Relaxed structures from a DFT study of Mo(N(CH3)2)3(NH) adsorbed on Mo/N-terminated β-Mo2N(001)

They can include metastable forms and reference structures, such as a clean host or a free molecule. Learned potentials proposed many of the starting structures, and made any amorphous part.

A slab (C6H19Mo109N58), relaxed in rev-vdW-DF2 with the first 108 atoms held:
192
Lattice="12.7318 0 0 0 12.7318 0 0 0 30" pbc="T T F"
Mo 2.132 0 6
Mo 6.376 0 6
Mo 10.62 0 6
Mo 2.132 4.244 6
Mo 6.376 4.244 6
Mo 10.62 4.244 6
Mo 2.132 8.488 6
Mo 6.376 8.488 6
Mo 10.62 8.488 6
N 0.01 0 6.094
N 4.254 0 6.094
N 8.498 0 6.094
N 0.01 4.244 6.094
N 4.254 4.244 6.094
N 8.498 4.244 6.094
N 0.01 8.488 6.094
N 4.254 8.488 6.094
N 8.498 8.488 6.094
Mo 0.01 2.122 6.189
Mo 4.254 2.122 6.189
Mo 8.498 2.122 6.189
Mo 0.01 6.366 6.189
Mo 4.254 6.366 6.189
Mo 8.498 6.366 6.189
Mo 0.01 10.61 6.189
Mo 4.254 10.61 6.189
Mo 8.498 10.61 6.189
Mo 2.132 2.122 7.997
Mo 6.376 2.122 7.997
Mo 10.62 2.122 7.997
Mo 2.132 6.366 7.997
Mo 6.376 6.366 7.997
Mo 10.62 6.366 7.997
Mo 2.132 10.61 7.997
Mo 6.376 10.61 7.997
Mo 10.62 10.61 7.997
N 2.132 0 8.091
N 6.376 0 8.091
N 10.62 0 8.091
N 2.132 4.244 8.091
N 6.376 4.244 8.091
N 10.62 4.244 8.091
N 2.132 8.488 8.091
N 6.376 8.488 8.091
N 10.62 8.488 8.091
Mo 0.01 0 8.185
Mo 4.254 0 8.185
Mo 8.498 0 8.185
Mo 0.01 4.244 8.185
Mo 4.254 4.244 8.185
Mo 8.498 4.244 8.185
Mo 0.01 8.488 8.185
Mo 4.254 8.488 8.185
Mo 8.498 8.488 8.185
Mo 0.01 2.122 9.993
Mo 4.254 2.122 9.993
Mo 8.498 2.122 9.993
Mo 0.01 6.366 9.993
Mo 4.254 6.366 9.993
Mo 8.498 6.366 9.993
Mo 0.01 10.61 9.993
Mo 4.254 10.61 9.993
Mo 8.498 10.61 9.993
N 2.132 2.122 10.088
N 6.376 2.122 10.088
N 10.62 2.122 10.088
N 2.132 6.366 10.088
N 6.376 6.366 10.088
N 10.62 6.366 10.088
N 2.132 10.61 10.088
N 6.376 10.61 10.088
N 10.62 10.61 10.088
Mo 2.132 0 10.182
Mo 6.376 0 10.182
Mo 10.62 0 10.182
Mo 2.132 4.244 10.182
Mo 6.376 4.244 10.182
Mo 10.62 4.244 10.182
Mo 2.132 8.488 10.182
Mo 6.376 8.488 10.182
Mo 10.62 8.488 10.182
Mo 0.01 0 11.99
Mo 4.254 0 11.99
Mo 8.498 0 11.99
Mo 0.01 4.244 11.99
Mo 4.254 4.244 11.99
Mo 8.498 4.244 11.99
Mo 0.01 8.488 11.99
Mo 4.254 8.488 11.99
Mo 8.498 8.488 11.99
N 0.01 2.122 12.084
N 4.254 2.122 12.084
N 8.498 2.122 12.084
N 0.01 6.366 12.084
N 4.254 6.366 12.084
N 8.498 6.366 12.084
N 0.01 10.61 12.084
N 4.254 10.61 12.084
N 8.498 10.61 12.084
Mo 2.132 2.122 12.178
Mo 6.376 2.122 12.178
Mo 10.62 2.122 12.178
Mo 2.132 6.366 12.178
Mo 6.376 6.366 12.178
Mo 10.62 6.366 12.178
Mo 2.132 10.61 12.178
Mo 6.376 10.61 12.178
Mo 10.62 10.61 12.178
N 4.256 0.003 14.041
N 4.256 4.244 14.046
N 0.017 8.493 14.047
N 4.256 8.485 14.042
N 0.017 12.727 14.047
Mo 2.154 0.015 14.094
N 0.013 4.244 14.056
Mo 2.131 4.244 14.148
N 8.496 4.244 14.059
Mo 10.62 4.244 14.143
Mo 2.154 8.473 14.092
Mo 6.348 8.498 14.147
N 8.499 8.492 14.057
Mo 6.348 12.722 14.146
N 8.499 12.728 14.056
Mo 6.38 4.244 14.154
Mo 10.629 8.497 14.153
Mo 4.279 10.61 14.224
Mo 8.543 10.61 14.244
Mo 10.628 12.723 14.153
Mo 0.031 2.122 14.26
Mo 4.256 2.127 14.257
Mo 8.486 2.121 14.259
Mo 0.03 6.366 14.26
Mo 4.256 6.361 14.257
Mo 8.487 6.367 14.259
Mo 12.704 10.61 14.254
Mo 12.692 0.013 16.044
Mo 2.135 2.118 15.958
Mo 6.387 2.127 15.968
Mo 10.62 2.128 15.963
Mo 4.253 4.244 16.034
Mo 2.135 6.37 15.958
Mo 6.388 6.36 15.967
Mo 10.62 6.36 15.963
Mo 12.691 8.475 16.044
Mo 10.616 10.61 15.971
Mo 8.532 0.011 16.051
Mo 0.017 4.244 16.054
Mo 8.5 4.243 16.057
Mo 8.531 8.477 16.051
Mo 2.181 10.61 16.109
Mo 6.252 10.61 16.052
N 2.106 0.045 16.188
N 2.106 8.444 16.186
Mo 4.294 8.559 16.165
Mo 4.293 12.66 16.165
N 6.433 0.027 16.264
N 10.616 -0.001 16.347
N 2.134 4.244 16.317
N 6.376 4.244 16.322
N 10.624 4.244 16.299
N 6.434 8.46 16.265
N 10.616 8.489 16.347
N 2.403 10.61 18.096
Mo 4.32 10.608 18.189
N 4.241 0.104 18.32
N 4.236 8.38 18.321
H 2.134 0.215 18.562
H 6.341 0.319 18.61
H 6.334 8.161 18.613
H 2.128 8.275 18.559
H 2.989 1.79 18.674
H 5.408 1.853 18.659
H 5.398 6.63 18.666
H 2.976 6.696 18.659
H 7.712 10.6 18.722
C 3.043 0.706 18.922
C 5.4 0.774 18.934
C 5.392 7.71 18.938
C 3.035 7.779 18.916
H 1.718 10.614 18.86
N 5.777 10.606 19.525
C 7.209 10.604 19.7
H 3.081 0.629 20.027
H 5.343 0.723 20.038
H 3.072 7.844 20.021
H 5.333 7.764 20.042
H 7.545 9.713 20.271
H 7.548 11.499 20.265
H 3.946 10.616 20.596
C 5.046 10.613 20.779
H 5.261 9.716 21.393
H 5.269 11.511 21.387

A slab (C6H19Mo109N58), relaxed in rev-vdW-DF2 with the first 108 atoms held:
192
Lattice="12.7318 0 0 0 12.7318 0 0 0 30" pbc="T T F"
Mo 2.132 0 6
Mo 6.376 0 6
Mo 10.62 0 6
Mo 2.132 4.244 6
Mo 6.376 4.244 6
Mo 10.62 4.244 6
Mo 2.132 8.488 6
Mo 6.376 8.488 6
Mo 10.62 8.488 6
N 0.01 0 6.094
N 4.254 0 6.094
N 8.498 0 6.094
N 0.01 4.244 6.094
N 4.254 4.244 6.094
N 8.498 4.244 6.094
N 0.01 8.488 6.094
N 4.254 8.488 6.094
N 8.498 8.488 6.094
Mo 0.01 2.122 6.189
Mo 4.254 2.122 6.189
Mo 8.498 2.122 6.189
Mo 0.01 6.366 6.189
Mo 4.254 6.366 6.189
Mo 8.498 6.366 6.189
Mo 0.01 10.61 6.189
Mo 4.254 10.61 6.189
Mo 8.498 10.61 6.189
Mo 2.132 2.122 7.997
Mo 6.376 2.122 7.997
Mo 10.62 2.122 7.997
Mo 2.132 6.366 7.997
Mo 6.376 6.366 7.997
Mo 10.62 6.366 7.997
Mo 2.132 10.61 7.997
Mo 6.376 10.61 7.997
Mo 10.62 10.61 7.997
N 2.132 0 8.091
N 6.376 0 8.091
N 10.62 0 8.091
N 2.132 4.244 8.091
N 6.376 4.244 8.091
N 10.62 4.244 8.091
N 2.132 8.488 8.091
N 6.376 8.488 8.091
N 10.62 8.488 8.091
Mo 0.01 0 8.185
Mo 4.254 0 8.185
Mo 8.498 0 8.185
Mo 0.01 4.244 8.185
Mo 4.254 4.244 8.185
Mo 8.498 4.244 8.185
Mo 0.01 8.488 8.185
Mo 4.254 8.488 8.185
Mo 8.498 8.488 8.185
Mo 0.01 2.122 9.993
Mo 4.254 2.122 9.993
Mo 8.498 2.122 9.993
Mo 0.01 6.366 9.993
Mo 4.254 6.366 9.993
Mo 8.498 6.366 9.993
Mo 0.01 10.61 9.993
Mo 4.254 10.61 9.993
Mo 8.498 10.61 9.993
N 2.132 2.122 10.088
N 6.376 2.122 10.088
N 10.62 2.122 10.088
N 2.132 6.366 10.088
N 6.376 6.366 10.088
N 10.62 6.366 10.088
N 2.132 10.61 10.088
N 6.376 10.61 10.088
N 10.62 10.61 10.088
Mo 2.132 0 10.182
Mo 6.376 0 10.182
Mo 10.62 0 10.182
Mo 2.132 4.244 10.182
Mo 6.376 4.244 10.182
Mo 10.62 4.244 10.182
Mo 2.132 8.488 10.182
Mo 6.376 8.488 10.182
Mo 10.62 8.488 10.182
Mo 0.01 0 11.99
Mo 4.254 0 11.99
Mo 8.498 0 11.99
Mo 0.01 4.244 11.99
Mo 4.254 4.244 11.99
Mo 8.498 4.244 11.99
Mo 0.01 8.488 11.99
Mo 4.254 8.488 11.99
Mo 8.498 8.488 11.99
N 0.01 2.122 12.084
N 4.254 2.122 12.084
N 8.498 2.122 12.084
N 0.01 6.366 12.084
N 4.254 6.366 12.084
N 8.498 6.366 12.084
N 0.01 10.61 12.084
N 4.254 10.61 12.084
N 8.498 10.61 12.084
Mo 2.132 2.122 12.178
Mo 6.376 2.122 12.178
Mo 10.62 2.122 12.178
Mo 2.132 6.366 12.178
Mo 6.376 6.366 12.178
Mo 10.62 6.366 12.178
Mo 2.132 10.61 12.178
Mo 6.376 10.61 12.178
Mo 10.62 10.61 12.178
N 0.01 4.233 14.047
N 0.01 8.471 14.045
N 0.01 12.722 14.028
N 4.253 12.727 14.048
N 8.499 12.727 14.048
Mo 2.132 4.235 14.138
N 4.254 4.246 14.055
Mo 6.376 4.242 14.141
N 8.498 4.246 14.055
Mo 10.62 4.235 14.138
Mo 2.112 8.47 14.142
N 4.249 8.496 14.054
N 8.503 8.496 14.054
Mo 10.64 8.47 14.143
Mo 2.114 12.727 14.11
Mo 10.638 12.727 14.111
Mo 6.376 8.499 14.153
Mo 0.01 10.632 14.242
Mo 6.376 12.719 14.155
Mo 0.01 2.112 14.266
Mo 4.235 2.121 14.256
Mo 8.517 2.121 14.256
Mo 0.01 6.367 14.254
Mo 4.227 6.369 14.26
Mo 8.524 6.369 14.26
Mo 4.302 10.608 14.253
Mo 8.45 10.608 14.253
Mo 4.3 0.021 16.044
Mo 8.451 0.021 16.044
Mo 2.147 2.123 15.963
Mo 6.376 2.133 15.962
Mo 10.605 2.123 15.963
Mo 0.01 4.242 16.037
Mo 2.146 6.355 15.975
Mo 6.376 6.352 15.964
Mo 10.606 6.355 15.975
Mo 6.376 10.604 15.966
Mo 4.239 4.243 16.052
Mo 8.513 4.243 16.052
Mo 4.286 8.466 16.05
Mo 8.466 8.466 16.05
Mo 0.01 8.644 16.074
Mo 2.107 10.605 16.125
Mo 10.645 10.604 16.125
N 2.175 0.032 16.209
N 10.576 0.032 16.209
Mo 0.01 12.66 16.177
N 6.376 0 16.347
N 2.126 4.235 16.313
N 6.376 4.242 16.291
N 10.626 4.235 16.313
N 2.155 8.426 16.263
N 10.597 8.426 16.263
N 6.376 8.485 16.34
Mo 0.01 10.54 18.171
N 0.01 12.466 18.156
N 2.22 10.638 18.31
N 10.533 10.636 18.309
H 0.007 7.074 18.531
H 2.322 0.015 18.571
H 10.43 0.013 18.571
H 2.464 8.54 18.597
H 10.289 8.538 18.595
H 3.987 9.495 18.635
H 8.766 9.493 18.637
H 3.903 11.897 18.663
H 8.849 11.894 18.665
C 2.909 9.485 18.917
C 9.845 9.483 18.916
C 2.819 11.837 18.917
C 9.934 11.834 18.918
H 0.01 0.377 18.954
N 0.01 8.985 19.401
C 0.006 7.548 19.525
H 2.868 9.546 20.021
H 9.888 9.542 20.021
H 2.752 11.785 20.022
H 10.003 11.782 20.023
H 0.897 7.187 20.081
H 11.843 7.192 20.078
H 0.012 10.765 20.567
C 0.011 9.657 20.692
H 0.909 9.407 21.291
H 11.845 9.408 21.291

A slab (C6H19Mo109N58), relaxed in rev-vdW-DF2 with the first 108 atoms held:
192
Lattice="12.7318 0 0 0 12.7318 0 0 0 30" pbc="T T F"
Mo 2.132 0 6
Mo 6.376 0 6
Mo 10.62 0 6
Mo 2.132 4.244 6
Mo 6.376 4.244 6
Mo 10.62 4.244 6
Mo 2.132 8.488 6
Mo 6.376 8.488 6
Mo 10.62 8.488 6
N 0.01 0 6.094
N 4.254 0 6.094
N 8.498 0 6.094
N 0.01 4.244 6.094
N 4.254 4.244 6.094
N 8.498 4.244 6.094
N 0.01 8.488 6.094
N 4.254 8.488 6.094
N 8.498 8.488 6.094
Mo 0.01 2.122 6.189
Mo 4.254 2.122 6.189
Mo 8.498 2.122 6.189
Mo 0.01 6.366 6.189
Mo 4.254 6.366 6.189
Mo 8.498 6.366 6.189
Mo 0.01 10.61 6.189
Mo 4.254 10.61 6.189
Mo 8.498 10.61 6.189
Mo 2.132 2.122 7.997
Mo 6.376 2.122 7.997
Mo 10.62 2.122 7.997
Mo 2.132 6.366 7.997
Mo 6.376 6.366 7.997
Mo 10.62 6.366 7.997
Mo 2.132 10.61 7.997
Mo 6.376 10.61 7.997
Mo 10.62 10.61 7.997
N 2.132 0 8.091
N 6.376 0 8.091
N 10.62 0 8.091
N 2.132 4.244 8.091
N 6.376 4.244 8.091
N 10.62 4.244 8.091
N 2.132 8.488 8.091
N 6.376 8.488 8.091
N 10.62 8.488 8.091
Mo 0.01 0 8.185
Mo 4.254 0 8.185
Mo 8.498 0 8.185
Mo 0.01 4.244 8.185
Mo 4.254 4.244 8.185
Mo 8.498 4.244 8.185
Mo 0.01 8.488 8.185
Mo 4.254 8.488 8.185
Mo 8.498 8.488 8.185
Mo 0.01 2.122 9.993
Mo 4.254 2.122 9.993
Mo 8.498 2.122 9.993
Mo 0.01 6.366 9.993
Mo 4.254 6.366 9.993
Mo 8.498 6.366 9.993
Mo 0.01 10.61 9.993
Mo 4.254 10.61 9.993
Mo 8.498 10.61 9.993
N 2.132 2.122 10.088
N 6.376 2.122 10.088
N 10.62 2.122 10.088
N 2.132 6.366 10.088
N 6.376 6.366 10.088
N 10.62 6.366 10.088
N 2.132 10.61 10.088
N 6.376 10.61 10.088
N 10.62 10.61 10.088
Mo 2.132 0 10.182
Mo 6.376 0 10.182
Mo 10.62 0 10.182
Mo 2.132 4.244 10.182
Mo 6.376 4.244 10.182
Mo 10.62 4.244 10.182
Mo 2.132 8.488 10.182
Mo 6.376 8.488 10.182
Mo 10.62 8.488 10.182
Mo 0.01 0 11.99
Mo 4.254 0 11.99
Mo 8.498 0 11.99
Mo 0.01 4.244 11.99
Mo 4.254 4.244 11.99
Mo 8.498 4.244 11.99
Mo 0.01 8.488 11.99
Mo 4.254 8.488 11.99
Mo 8.498 8.488 11.99
N 0.01 2.122 12.084
N 4.254 2.122 12.084
N 8.498 2.122 12.084
N 0.01 6.366 12.084
N 4.254 6.366 12.084
N 8.498 6.366 12.084
N 0.01 10.61 12.084
N 4.254 10.61 12.084
N 8.498 10.61 12.084
Mo 2.132 2.122 12.178
Mo 6.376 2.122 12.178
Mo 10.62 2.122 12.178
Mo 2.132 6.366 12.178
Mo 6.376 6.366 12.178
Mo 10.62 6.366 12.178
Mo 2.132 10.61 12.178
Mo 6.376 10.61 12.178
Mo 10.62 10.61 12.178
N 0.01 0.009 14.028
N 4.253 0.005 14.048
N 8.499 0.005 14.048
N 0.01 4.261 14.045
N 0.01 8.499 14.047
Mo 2.114 0.005 14.111
Mo 10.638 0.005 14.11
N 4.249 4.236 14.054
N 8.503 4.236 14.054
Mo 2.113 4.262 14.142
Mo 10.639 4.261 14.143
Mo 2.133 8.496 14.138
N 4.254 8.485 14.054
Mo 6.376 8.49 14.141
N 8.498 8.485 14.055
Mo 10.62 8.496 14.138
Mo 6.376 0.013 14.155
Mo 0.01 2.1 14.242
Mo 6.376 4.233 14.153
Mo 4.302 2.124 14.253
Mo 8.45 2.124 14.253
Mo 0.01 6.365 14.253
Mo 4.227 6.363 14.26
Mo 8.524 6.363 14.26
Mo 0.01 10.62 14.265
Mo 4.235 10.61 14.256
Mo 8.516 10.61 14.256
Mo 6.376 2.128 15.967
Mo 2.146 6.377 15.975
Mo 6.376 6.38 15.964
Mo 10.605 6.377 15.974
Mo 0.01 8.49 16.037
Mo 2.147 10.609 15.963
Mo 6.376 10.599 15.962
Mo 10.605 10.608 15.963
Mo 4.3 12.711 16.044
Mo 8.452 12.711 16.044
Mo 2.106 2.127 16.126
Mo 10.646 2.127 16.125
Mo 0.01 4.089 16.073
Mo 4.286 4.266 16.05
Mo 8.466 4.266 16.05
Mo 4.239 8.489 16.052
Mo 8.513 8.489 16.052
Mo 0.01 0.071 16.177
N 2.176 12.7 16.209
N 10.577 12.7 16.208
N 6.376 0 16.347
N 6.376 4.247 16.339
N 2.155 4.305 16.262
N 10.597 4.305 16.264
N 2.126 8.497 16.313
N 6.376 8.489 16.291
N 10.626 8.496 16.312
N 0.01 0.26 18.158
Mo 0.009 2.186 18.17
N 2.218 2.092 18.31
N 10.531 2.087 18.31
H 0.008 5.653 18.509
H 3.985 3.236 18.637
H 8.762 3.226 18.641
H 2.461 4.19 18.599
H 10.283 4.184 18.599
H 2.323 12.715 18.57
H 10.431 12.71 18.567
H 3.903 0.835 18.663
H 8.848 0.825 18.659
C 2.819 0.893 18.917
C 9.933 0.886 18.914
C 2.906 3.244 18.918
C 9.841 3.238 18.919
H 0.007 12.348 18.955
N 0.006 3.748 19.392
C 0.006 5.186 19.507
H 2.751 0.946 20.022
H 9.998 0.937 20.02
H 2.865 3.183 20.022
H 9.885 3.176 20.023
H 0.896 5.549 20.063
H 11.843 5.547 20.055
H 12.728 1.976 20.569
C 0.007 3.085 20.688
H 0.91 3.33 21.28
H 11.846 3.345 21.289

A slab (C6H19Mo109N58), relaxed in rev-vdW-DF2 with the first 108 atoms held:
192
Lattice="12.7318 0 0 0 12.7318 0 0 0 30" pbc="T T F"
Mo 2.132 0 6
Mo 6.376 0 6
Mo 10.62 0 6
Mo 2.132 4.244 6
Mo 6.376 4.244 6
Mo 10.62 4.244 6
Mo 2.132 8.488 6
Mo 6.376 8.488 6
Mo 10.62 8.488 6
N 0.01 0 6.094
N 4.254 0 6.094
N 8.498 0 6.094
N 0.01 4.244 6.094
N 4.254 4.244 6.094
N 8.498 4.244 6.094
N 0.01 8.488 6.094
N 4.254 8.488 6.094
N 8.498 8.488 6.094
Mo 0.01 2.122 6.189
Mo 4.254 2.122 6.189
Mo 8.498 2.122 6.189
Mo 0.01 6.366 6.189
Mo 4.254 6.366 6.189
Mo 8.498 6.366 6.189
Mo 0.01 10.61 6.189
Mo 4.254 10.61 6.189
Mo 8.498 10.61 6.189
Mo 2.132 2.122 7.997
Mo 6.376 2.122 7.997
Mo 10.62 2.122 7.997
Mo 2.132 6.366 7.997
Mo 6.376 6.366 7.997
Mo 10.62 6.366 7.997
Mo 2.132 10.61 7.997
Mo 6.376 10.61 7.997
Mo 10.62 10.61 7.997
N 2.132 0 8.091
N 6.376 0 8.091
N 10.62 0 8.091
N 2.132 4.244 8.091
N 6.376 4.244 8.091
N 10.62 4.244 8.091
N 2.132 8.488 8.091
N 6.376 8.488 8.091
N 10.62 8.488 8.091
Mo 0.01 0 8.185
Mo 4.254 0 8.185
Mo 8.498 0 8.185
Mo 0.01 4.244 8.185
Mo 4.254 4.244 8.185
Mo 8.498 4.244 8.185
Mo 0.01 8.488 8.185
Mo 4.254 8.488 8.185
Mo 8.498 8.488 8.185
Mo 0.01 2.122 9.993
Mo 4.254 2.122 9.993
Mo 8.498 2.122 9.993
Mo 0.01 6.366 9.993
Mo 4.254 6.366 9.993
Mo 8.498 6.366 9.993
Mo 0.01 10.61 9.993
Mo 4.254 10.61 9.993
Mo 8.498 10.61 9.993
N 2.132 2.122 10.088
N 6.376 2.122 10.088
N 10.62 2.122 10.088
N 2.132 6.366 10.088
N 6.376 6.366 10.088
N 10.62 6.366 10.088
N 2.132 10.61 10.088
N 6.376 10.61 10.088
N 10.62 10.61 10.088
Mo 2.132 0 10.182
Mo 6.376 0 10.182
Mo 10.62 0 10.182
Mo 2.132 4.244 10.182
Mo 6.376 4.244 10.182
Mo 10.62 4.244 10.182
Mo 2.132 8.488 10.182
Mo 6.376 8.488 10.182
Mo 10.62 8.488 10.182
Mo 0.01 0 11.99
Mo 4.254 0 11.99
Mo 8.498 0 11.99
Mo 0.01 4.244 11.99
Mo 4.254 4.244 11.99
Mo 8.498 4.244 11.99
Mo 0.01 8.488 11.99
Mo 4.254 8.488 11.99
Mo 8.498 8.488 11.99
N 0.01 2.122 12.084
N 4.254 2.122 12.084
N 8.498 2.122 12.084
N 0.01 6.366 12.084
N 4.254 6.366 12.084
N 8.498 6.366 12.084
N 0.01 10.61 12.084
N 4.254 10.61 12.084
N 8.498 10.61 12.084
Mo 2.132 2.122 12.178
Mo 6.376 2.122 12.178
Mo 10.62 2.122 12.178
Mo 2.132 6.366 12.178
Mo 6.376 6.366 12.178
Mo 10.62 6.366 12.178
Mo 2.132 10.61 12.178
Mo 6.376 10.61 12.178
Mo 10.62 10.61 12.178
Mo 10.591 8.501 13.884
N 0.007 4.249 14.047
N 8.5 4.251 14.045
Mo 6.363 8.485 14.045
N 0.008 0.003 14.052
Mo 2.138 0.002 14.149
N 4.256 0.005 14.059
Mo 10.619 0.019 14.147
N 4.257 4.248 14.066
Mo 10.618 4.209 14.108
N 4.23 8.49 14.054
N 8.498 8.486 14.069
N 12.717 8.474 14.084
N 8.501 12.729 14.056
Mo 2.129 4.266 14.152
Mo 6.387 4.258 14.161
Mo 2.102 8.477 14.182
Mo 0.038 10.617 14.236
Mo 6.382 12.725 14.152
Mo 4.269 2.126 14.255
Mo 8.527 2.116 14.268
Mo 12.728 2.117 14.254
Mo 0.067 6.37 14.271
Mo 4.236 6.366 14.261
Mo 8.473 6.394 14.284
Mo 4.262 10.621 14.254
Mo 8.466 10.577 14.268
Mo 6.358 6.371 15.949
N 10.637 8.43 15.915
Mo 0.015 0.023 16.044
Mo 2.152 2.118 15.965
Mo 6.379 2.116 15.967
Mo 10.629 2.092 15.988
Mo 0.037 4.21 16.04
Mo 8.494 4.242 16.04
Mo 2.132 6.36 15.987
Mo 4.209 8.506 16.048
Mo 2.161 10.641 15.969
Mo 6.36 10.613 15.951
Mo 10.735 10.575 15.974
Mo 8.525 12.705 16.045
Mo 4.266 0.03 16.059
Mo 4.255 4.219 16.062
Mo 10.65 6.305 16.109
Mo 0.104 8.579 16.122
N 10.633 4.156 16.241
N 6.33 8.495 16.172
Mo 8.466 8.504 16.24
N 2.139 0.005 16.314
N 6.395 -0.001 16.316
N 2.14 4.242 16.325
N 6.377 4.241 16.325
N 10.636 12.72 16.325
N 2.175 8.496 16.389
N 11.795 9.726 17.623
Mo 10.387 8.29 18.008
H 8.652 5.385 18.302
N 10.62 6.173 18.278
H 7.222 6.62 18.318
H 12.258 10.303 18.333
N 8.216 8.504 18.379
H 6.933 10.199 18.546
H 12.69 6.51 18.622
H 12.182 4.79 18.695
H 8.683 10.555 18.705
H 6.193 8.006 18.772
H 9.927 4.257 18.868
C 9.592 5.31 18.875
C 11.887 5.836 18.946
C 7.201 7.568 18.885
C 7.904 9.825 18.955
H 0.091 8.889 19.697
H 9.378 5.597 19.921
H 11.778 5.896 20.045
H 7.34 7.317 19.953
N 10.736 8.601 20.003
H 7.792 9.775 20.054
C 12.076 8.883 20.5
H 8.861 8.082 20.827
H 12.116 9.859 21.026
C 9.87 8.362 21.138
H 12.395 8.117 21.237
H 10.265 7.545 21.779
H 9.796 9.258 21.79
